Relaxed crystal structures

AlBN2 (P2), relaxed in r2SCAN:
{"group": "P2", "cell": {"a": 3.108, "b": 4.34, "c": 19.29, "beta": 96.8}, "sites": [["Al", "1a", 0, 0, 0], ["N", "1c", 0.5, 0.2494, 0], ["Al", "2e", 0.5587, 0.5005, 0.0807], ["N", "2e", 1.059, 0.7492, 0.0808], ["Al", "2e", 1.1193, 0.0014, 0.1612], ["N", "2e", 0.6172, 0.2477, 0.1609], ["Al", "2e", 0.6958, 0.4736, 0.244], ["N", "2e", 1.1884, 0.7501, 0.2413], ["B", "2e", 0.1523, 0.911, 0.3082], ["N", "2e", 0.0419, 0.2325, 0.3106], ["B", "2e", 0.2041, 0.3968, 0.3736], ["N", "2e", 0.2313, 0.7325, 0.3726], ["B", "2e", 0.356, 0.899, 0.4368], ["N", "2e", 0.3525, 0.2323, 0.437], ["B", "1d", 0.5, 0.3989, 0.5], ["N", "1d", 0.5, 0.7322, 0.5]]}

BeAl2GeN4 (I-4), relaxed in r2SCAN:
{"group": "I-4", "cell": {"a": 4.294, "c": 8.559}, "sites": [["Al", "2a", 0, 0, 0], ["Ge", "2b", 0, 0, 0.5], ["Al", "2c", 0, 0.5, 0.25], ["Be", "2d", 0, 0.5, 0.75], ["N", "8g", 0.2589, 0.2431, 0.1285]]}

AlN (P3m1), relaxed in r2SCAN:
{"group": "P3m1", "cell": {"a": 3.095, "c": 42.636}, "sites": [["Al", "1a", 0, 0, 0], ["N", "1a", 0, 0, 0.0443], ["Al", "1b", "1/3", "2/3", 0.0585], ["N", "1b", "1/3", "2/3", 0.1031], ["Al", "1c", "2/3", "1/3", 0.1176], ["N", "1c", "2/3", "1/3", 0.1622], ["Al", "1a", 0, 0, 0.1767], ["N", "1a", 0, 0, 0.2212], ["Al", "1b", "1/3", "2/3", 0.2357], ["N", "1b", "1/3", "2/3", 0.2803], ["Al", "1c", "2/3", "1/3", 0.2948], ["N", "1c", "2/3", "1/3", 0.3394], ["Al", "1a", 0, 0, 0.3539], ["N", "1a", 0, 0, 0.3984], ["Al", "1b", "1/3", "2/3", 0.413], ["N", "1b", "1/3", "2/3", 0.4575], ["Al", "1c", "2/3", "1/3", 0.472], ["N", "1c", "2/3", "1/3", 0.5166], ["Al", "1a", 0, 0, 0.5311], ["N", "1a", 0, 0, 0.5757], ["Al", "1b", "1/3", "2/3", 0.5902], ["N", "1b", "1/3", "2/3", 0.6344], ["Al", "1a", 0, 0, 0.6487], ["N", "1a", 0, 0, 0.693], ["Al", "1b", "1/3", "2/3", 0.7073], ["N", "1b", "1/3", "2/3", 0.7516], ["Al", "1a", 0, 0, 0.7658], ["N", "1a", 0, 0, 0.8101], ["Al", "1b", "1/3", "2/3", 0.8244], ["N", "1b", "1/3", "2/3", 0.8687], ["Al", "1a", 0, 0, 0.8829], ["N", "1a", 0, 0, 0.9272], ["Al", "1b", "1/3", "2/3", 0.9415], ["N", "1b", "1/3", "2/3", 0.9857]]}
